Relaxed surfaces of Mg3Al2Si3O12 (Ia-3d)

Miller indices refer to the conventional cell with roughly a = 11.5 Å. A slab's termination, or an adsorbate's site, needn't be the most stable one. Unless it was free, the lattice is the bulk crystal's, which may come from another functional.

A (100) slab (16 Al, 24 Mg, 96 O and 24 Si atoms), relaxed in r2SCAN with the first 76 atoms held:
160
Lattice="11.4489 0 0 0 11.4489 0 0 0 27.8767" pbc="T T F"
O 3.442 2.485 11.4
O 8.007 3.239 11.4
O 2.283 8.209 11.4
O 9.166 8.964 11.4
O 1.755 0.377 11.928
O 9.694 5.347 11.928
O 3.97 6.102 11.928
O 7.479 11.072 11.928
O 10.869 1.755 12.13
O 0.579 3.97 12.13
O 6.304 7.479 12.13
O 5.145 9.694 12.13
Al 0 0 12.507
Al 5.724 0 12.507
Si 2.862 1.431 12.507
Mg 8.587 1.431 12.507
Mg 2.862 4.293 12.507
Si 8.587 4.293 12.507
Al 0 5.724 12.507
Al 5.724 5.724 12.507
Si 2.862 7.156 12.507
Mg 8.587 7.156 12.507
Mg 2.862 10.018 12.507
Si 8.587 10.018 12.507
O 6.304 1.755 12.884
O 5.145 3.97 12.884
O 10.869 7.479 12.884
O 0.579 9.694 12.884
O 3.97 0.377 13.087
O 7.479 5.347 13.087
O 1.755 6.102 13.087
O 9.694 11.072 13.087
O 2.283 2.485 13.615
O 9.166 3.239 13.615
O 3.442 8.209 13.615
O 8.007 8.964 13.615
Mg 0 2.862 13.938
Si 5.724 2.862 13.938
Si 0 8.587 13.938
Mg 5.724 8.587 13.938
O 0.377 0.579 14.262
O 11.072 5.145 14.262
O 5.347 6.304 14.262
O 6.102 10.869 14.262
O 8.209 1.107 14.79
O 3.239 4.617 14.79
O 8.964 6.832 14.79
O 2.485 10.341 14.79
O 4.617 2.283 14.992
O 6.832 3.442 14.992
O 1.107 8.007 14.992
O 10.341 9.166 14.992
Si 1.431 0 15.369
Mg 4.293 0 15.369
Si 7.156 0 15.369
Mg 10.018 0 15.369
Al 2.862 2.862 15.369
Al 8.587 2.862 15.369
Mg 1.431 5.724 15.369
Si 4.293 5.724 15.369
Mg 7.156 5.724 15.369
Si 10.018 5.724 15.369
Al 2.862 8.587 15.369
Al 8.587 8.587 15.369
O 10.341 2.283 15.747
O 1.107 3.442 15.747
O 6.832 8.007 15.747
O 4.617 9.166 15.747
O 2.485 1.107 15.949
O 8.964 4.617 15.949
O 3.239 6.832 15.949
O 8.209 10.341 15.949
O 6.102 0.579 16.477
O 5.347 5.145 16.477
O 11.072 6.304 16.477
O 0.377 10.869 16.477
O 0.454 7.151 7.724
O 10.995 10.023 7.724
O 10.588 1.128 8.298
O 0.861 4.597 8.298
Si 0 8.587 8.332
Mg 5.724 8.587 8.286
Mg 0 2.862 8.377
O 6.112 6.511 8.454
O 5.337 10.663 8.454
Si 1.12 6.07 8.852
Si 10.329 11.104 8.852
O 3.18 0.988 9.021
O 8.269 4.736 9.021
O 2.637 6.656 9.1
O 8.812 10.518 9.1
O 10.209 8.142 9.295
O 1.24 9.031 9.295
O 7.372 1.864 9.387
O 4.077 3.86 9.387
Mg 4.414 5.757 9.527
Si 7.122 5.845 9.502
Si 4.327 11.328 9.502
Mg 7.035 11.417 9.527
Al 2.981 2.619 9.691
Al 8.468 3.105 9.691
Al 2.869 8.407 9.746
Al 8.58 8.766 9.746
Mg 9.857 5.828 9.867
Mg 1.592 11.346 9.867
O 1.171 2.382 9.999
O 10.278 3.342 9.999
O 4.618 8.015 10.019
O 6.831 9.158 10.019
O 8.19 6.94 10.134
O 3.258 10.233 10.134
O 0.3 6.247 10.338
O 11.149 10.927 10.338
O 5.285 0.552 10.665
O 6.164 5.172 10.665
Mg 5.724 2.862 10.92
Si 0 2.862 11.068
Mg 0 8.587 11.088
Si 5.724 8.587 11.093
Mg 0 8.587 16.712
Si 0 2.862 16.842
Mg 5.724 2.862 16.932
Si 5.724 8.587 16.857
O 8.045 2.338 17.126
O 3.404 3.386 17.126
O 9.322 8.227 17.123
O 2.127 8.946 17.123
O 0.678 1.747 17.766
O 10.77 3.977 17.766
O 5.229 7.389 17.791
O 6.219 9.784 17.791
O 9.761 0.175 18.009
O 1.688 5.55 18.009
Al 0.08 0.179 18.118
Al 11.369 5.545 18.118
O 7.673 6.09 18.054
O 3.776 11.083 18.054
Al 5.681 0.046 18.185
Al 5.767 5.679 18.185
Si 8.572 1.365 18.428
Si 2.877 4.359 18.428
Mg 3.255 7.209 18.362
Mg 8.194 9.964 18.362
Mg 2.976 1.672 18.48
Mg 8.473 4.052 18.48
Si 8.815 7.271 18.476
Si 2.634 9.902 18.476
O 5.126 1.736 18.622
O 6.323 3.989 18.622
O 7.397 0.287 18.786
O 4.052 5.438 18.786
O 10.131 6.404 18.945
O 1.318 10.769 18.945
O 9.161 2.454 19.391
O 2.288 3.271 19.391
O 8.303 8.394 19.445
O 3.146 8.779 19.445
Si 5.724 2.862 19.798
O 6.929 2.389 20.686
O 4.52 3.335 20.686

A (110) slab (16 Al, 24 Mg, 96 O and 24 Si atoms), relaxed in r2SCAN with the first 72 atoms held:
160
Lattice="9.915 0 0 -3.305 9.348 0 0 0 30.5112" pbc="T T F"
O 7.506 3.852 11.884
O 4.061 5.496 11.884
O 5.045 2.982 12.039
O 6.523 6.366 12.039
Mg 9.089 0.584 12.22
O 0.087 2.734 12.182
Si -0.826 4.09 12.22
Si 2.479 5.258 12.22
O 1.565 6.614 12.182
Mg 2.479 8.764 12.22
O 7.071 1.301 12.715
O 4.497 8.047 12.715
O 2.549 2.165 12.858
O -0.896 7.183 12.858
Mg 2.479 0 13.232
Si 4.131 2.337 13.232
Mg 5.784 4.674 13.232
Si -2.479 7.011 13.232
O 4.497 0.788 13.605
O -2.844 8.56 13.605
O -0.523 4.585 13.748
O 2.175 4.763 13.748
Si 7.436 1.753 14.244
Mg 0.826 2.921 14.244
Mg 0.826 6.427 14.244
Si 4.131 7.595 14.244
O 9.019 1.344 14.282
O 2.549 8.004 14.282
O 4.435 3.413 14.425
O 7.133 5.935 14.425
O 7.133 3.324 14.579
O 4.435 6.024 14.579
O 1.565 1.042 15.113
O 0.087 8.306 15.113
Al 0 0 15.256
Al 4.958 0 15.256
Al -1.653 4.674 15.256
Al 3.305 4.674 15.256
O 6.523 1.042 15.399
O 5.045 8.306 15.399
O 2.175 3.324 15.932
O -0.523 6.024 15.932
O -0.523 3.413 16.087
O 2.175 5.935 16.087
O 4.061 1.344 16.23
O -2.409 8.004 16.23
Si 2.479 1.753 16.268
Mg 5.784 2.921 16.268
Mg 5.784 6.427 16.268
Si -0.826 7.595 16.268
O 4.435 4.585 16.763
O 7.133 4.763 16.763
O 9.454 0.788 16.906
O 2.113 8.56 16.906
Mg 7.436 0 17.279
Si -0.826 2.337 17.279
Mg 0.826 4.674 17.279
Si 2.479 7.011 17.279
O 7.506 2.165 17.653
O 4.061 7.183 17.653
O 2.113 1.301 17.796
O -0.461 8.047 17.796
Mg 4.131 0.584 18.291
O 5.045 2.734 18.329
Si 4.131 4.09 18.291
Si 7.436 5.258 18.291
O 6.523 6.614 18.329
Mg -2.479 8.764 18.291
O 0.087 2.982 18.472
O 1.565 6.366 18.472
O 2.549 3.852 18.627
O -0.896 5.496 18.627
O -0.299 6.262 7.096
O 1.099 3.979 7.237
O 5.941 7.476 7.192
O 5.839 4.847 7.35
O 5.849 2.2 7.432
Mg 1.763 5.773 7.415
Al -0.485 4.616 7.461
O 8.9 1.716 7.734
Mg 5.869 9.208 7.885
O 3.65 6.315 8.001
Si 5.352 6.267 7.983
O 3.477 8.822 8.118
Si 5.378 3.531 8.183
Mg 2.073 2.671 8.34
Mg -0.472 7.843 8.255
Al 5.77 0.809 8.386
O 3.781 3.614 8.428
O 4.032 0.219 8.553
O -2.11 9.226 8.626
O -1.423 4.054 8.792
O 1.429 7.066 8.898
Si 2.979 7.511 8.966
Si 8.995 2.473 9.131
O 0.633 2.513 9.638
O 5.67 6.172 9.592
O 5.979 3.571 9.736
Si 4.009 0.624 10.148
O -1.384 7.397 10.134
O 5.62 1.019 10.248
Mg 7.412 5.238 10.243
Si -2.367 8.765 10.162
O 8.104 1.825 10.309
O 3.109 1.932 10.268
Mg 4.052 3.881 10.464
O 3.455 7.661 10.47
O 5.981 8.557 10.526
Al 6.621 2.4 11.14
O 2.149 4.138 11.108
O -0.491 5.224 11.115
Al 1.577 2.356 11.216
Al 5.025 7.067 11.162
O 0.576 8.78 11.243
Al -0.013 6.95 11.293
O 1.311 0.462 11.381
O 6.269 0.462 19.13
Al 4.945 6.95 19.219
Al 6.534 2.356 19.295
Al 0.067 7.067 19.349
O 5.533 8.78 19.268
Al 1.664 2.4 19.371
O 7.106 4.138 19.404
O 4.467 5.224 19.396
Mg -0.905 3.881 20.047
O -1.503 7.661 20.041
O 1.023 8.557 19.985
O 3.147 1.825 20.202
O 8.066 1.932 20.243
O 0.662 1.019 20.263
Mg 2.454 5.238 20.268
Si 2.591 8.765 20.349
Si 8.967 0.624 20.363
O 3.573 7.397 20.378
O 1.022 3.571 20.775
O 5.591 2.513 20.874
O 0.712 6.172 20.919
Si 4.037 2.473 21.38
Si -1.978 7.511 21.546
O 6.387 7.066 21.613
O 3.535 4.054 21.719
O 2.847 9.226 21.885
O 8.99 0.219 21.958
Al 0.812 0.809 22.126
O -1.176 3.614 22.083
Mg 7.03 2.671 22.171
Si 0.421 3.531 22.328
Mg 4.486 7.843 22.256
O -1.48 8.822 22.394
O -1.307 6.315 22.511
Si 0.395 6.267 22.528
Mg 0.911 9.208 22.626
O 3.943 1.716 22.777
O 0.892 2.2 23.079
Al 4.472 4.616 23.05
Mg 6.72 5.773 23.097
O 0.882 4.847 23.161
O 6.057 3.979 23.274
O 0.983 7.476 23.32
O 4.659 6.262 23.415
